Relaxed surfaces of ZrTiCr2Ge2 (Pmn21)

Miller indices refer to the conventional cell with roughly a = 3.7 Å, b = 6.7 Å, c = 7.9 Å. A slab's termination, or an adsorbate's site, needn't be the most stable one. Unless it was free, the lattice is the bulk crystal's, which may come from another functional.

A (120) slab (20 Cr, 20 Ge, 10 Ti and 10 Zr atoms), relaxed in r2SCAN:
60
Lattice="7.9419 0 0 0 9.942 0 0 0 26.2777" pbc="T T F"
Ge 5.04 9.135 7.436
Ge 6.861 4.028 7.506
Zr 5.382 6.422 7.827
Ti 6.535 1.415 8.002
Cr 7.459 8.498 8.245
Cr 3.556 1.057 8.282
Cr 4.454 3.544 8.256
Cr 0.386 6.036 8.257
Ge 1.122 0.454 8.606
Ge 2.875 5.515 8.585
Zr 1.297 3.17 8.659
Ti 2.701 8.178 8.709
Ge 5.08 1.904 10.078
Ge 6.813 6.773 10.128
Zr 5.312 9.115 10.23
Ti 6.609 4.124 10.268
Cr 7.515 1.237 10.584
Cr 3.493 3.79 10.647
Cr 4.391 6.226 10.585
Cr 0.474 8.741 10.604
Ti 2.594 0.897 11.082
Zr 1.362 5.845 11.081
Ge 1.09 3.136 11.341
Ge 2.886 8.189 11.286
Ge 5.073 4.649 12.465
Ge 6.867 9.542 12.53
Zr 5.332 1.94 12.723
Ti 6.58 6.9 12.729
Cr 7.477 4.06 13.122
Cr 4.438 9.04 13.106
Cr 0.467 1.515 13.173
Cr 3.506 6.495 13.157
Ti 2.609 3.655 13.55
Zr 1.361 8.615 13.556
Ge 2.896 1.014 13.749
Ge 1.102 5.906 13.814
Ge 5.061 7.419 14.939
Ge 6.857 2.366 14.993
Zr 5.333 4.71 15.198
Ti 6.565 9.658 15.198
Cr 7.464 6.765 15.631
Cr 4.445 1.814 15.675
Cr 0.42 4.329 15.694
Cr 3.544 9.318 15.695
Zr 1.341 1.44 16.05
Ti 2.638 6.431 16.011
Ge 2.842 3.782 16.152
Ge 1.108 8.651 16.202
Ti 6.672 2.377 17.57
Zr 5.268 7.385 17.62
Ge 5.093 0.16 17.673
Ge 6.846 5.04 17.694
Cr 3.488 2.057 18.034
Cr 4.357 4.519 18.022
Cr 0.483 7.011 18.023
Cr 7.527 9.498 17.998
Ti 2.564 9.14 18.277
Zr 1.411 4.133 18.452
Ge 1.069 1.421 18.843
Ge 2.89 6.527 18.773

A (011) slab (8 Cr, 8 Ge, 4 Ti and 4 Zr atoms, net moment 0.6 μB), relaxed in r2SCAN with the first 10 atoms held:
24
Lattice="3.6859 0 0 0 10.3718 0 0 0 24.0316" pbc="T T F"
Ge 1.843 9.44 10.089
Cr 0 7.729 10.465
Ti 1.843 5.335 10.995
Ti 0 0.478 11.387
Ge 1.843 2.474 11.424
Ge 0 6.37 12.608
Zr 1.843 8.476 12.744
Zr 0 3.588 13.099
Cr 1.843 1.231 13.662
Ge 0 9.934 14.131
Ge 0 2.069 7.442
Zr 1.843 4.078 7.795
Zr 0 9.76 8.091
Cr 1.843 7.346 8.556
Ge 0 5.634 9.022
Cr 1.843 1.405 9.119
Cr 0 3.216 9.872
Cr 1.843 5.702 14.223
Cr 0 7.509 14.987
Ge 1.843 3.325 15.271
Cr 0 1.597 15.662
Ti 1.843 9.386 15.875
Ti 0 4.958 16.147
Ge 1.843 6.806 16.629

A (112) slab (20 Cr, 20 Ge, 10 Ti and 10 Zr atoms, net moment 3.5 μB), relaxed in r2SCAN with the first 18 atoms held:
60
Lattice="7.6214 0 0 3.5652 10.2327 0 0 0 26.3877" pbc="T T F"
Ge 4.967 2.25 11.273
Cr 9.828 8.119 11.364
Ge 3.723 10.145 11.376
Ge 5.819 6.363 12.508
Cr 7.421 8.337 12.54
Ge 8.846 3.95 12.703
Ti 3.264 5.735 12.892
Ti 5.74 0.463 13.084
Cr 0.958 1.489 13.227
Cr 3.365 2.685 13.199
Zr 6.204 3.717 13.346
Zr 4.582 8.692 13.52
Ge 3.185 0.215 13.777
Cr 8.045 6.085 13.867
Ge 9.562 8.111 13.88
Ge 4.036 4.328 15.012
Cr 5.639 6.303 15.044
Ge 7.063 1.916 15.207
Ge 5.671 0.145 7.427
Cr 7.395 2.05 7.536
Ge 4.779 8.054 7.669
Ti 6.822 9.781 8.113
Cr 6.903 6.774 8.207
Cr 4.474 5.564 8.258
Zr 9.765 7.771 8.323
Ti 1.732 4.509 8.382
Zr 4.62 2.479 8.55
Ge 6.723 4.265 8.568
Ge 2.002 1.877 8.726
Cr 3.908 10.138 8.845
Cr 5.62 0.116 10.044
Ge 7.611 8.362 10.051
Ge 3.01 6.012 10.251
Ti 5.027 7.803 10.418
Ti 7.54 2.505 10.546
Cr 5.189 4.715 10.64
Cr 2.726 3.515 10.686
Zr 7.972 5.714 10.814
Zr 2.787 0.511 11.009
Ti 1.493 3.676 15.435
Ti 7.528 8.688 15.615
Cr 1.616 0.671 15.747
Cr 10.316 9.691 15.806
Zr 4.402 1.674 15.914
Zr 2.812 6.653 16.016
Ge 4.971 8.42 16.245
Cr 6.283 4.048 16.354
Ge 7.789 6.066 16.351
Cr 3.913 4.32 17.575
Ge 2.171 2.304 17.704
Ti 7.232 1.776 17.786
Ge 8.913 10.161 17.947
Ti 5.686 6.541 17.977
Cr 8.519 7.679 18.19
Cr 3.456 8.873 18.232
Zr 6.244 9.856 18.233
Zr 8.66 4.678 18.455
Cr 4.461 2.133 18.847
Ge 6.132 4.014 18.945
Ge 3.181 6.459 18.863

A (111) slab (16 Cr, 16 Ge, 8 Ti and 8 Zr atoms, net moment 1 μB), relaxed in r2SCAN with the first 18 atoms held:
48
Lattice="7.6214 0 0 1.7826 8.5722 0 0 0 26.5798" pbc="T T F"
Ge 3.185 3.297 11.387
Ge 4.036 7.591 11.367
Zr 1.017 1.542 11.654
Ti 1.481 7.103 11.918
Ge 5.997 1.091 12.168
Ge 7.063 5.341 12.258
Cr 6.263 7.723 12.748
Zr 4.422 5.306 12.941
Cr 1.582 4.276 13.102
Cr 6.797 3.14 13.478
Ti 3.957 2.117 13.641
Cr 3.856 8.274 13.81
Ge 1.402 2.082 14.376
Ge 2.254 6.377 14.356
Zr 6.855 0.328 14.643
Ti 7.32 5.889 14.907
Ge 5.281 4.127 15.247
Ge 5.997 8.449 15.157
Cr 2.979 5.672 7.633
Cr 5.679 2.046 7.899
Ti 7.808 4.515 8.06
Ge 3.909 0.225 8.274
Ge 5.131 4.483 8.256
Zr 2.899 2.78 8.703
Ge 7.897 2.173 9.104
Ge 8.819 6.674 9.146
Ti 3.281 8.398 9.108
Cr 6.167 0.382 9.76
Zr 6.147 6.518 9.873
Cr 3.37 5.479 10.081
Cr 0.947 4.368 10.468
Ti 5.78 3.329 10.656
Cr 3.847 0.92 10.814
Cr 4.491 6.507 15.74
Zr 2.602 4.085 15.96
Cr 7.423 3.06 16.123
Cr 5.004 1.935 16.477
Ti 2.211 0.883 16.66
Cr 2.169 7.056 16.794
Ge 8.012 5.264 17.417
Ge 7.289 0.802 17.477
Zr 6.825 7.703 17.566
Ti 5.455 4.666 17.778
Ge 3.392 2.829 18.328
Ge 4.329 7.161 18.257
Cr 2.695 5.296 18.63
Zr 0.748 2.958 18.715
Cr 5.645 1.996 18.978
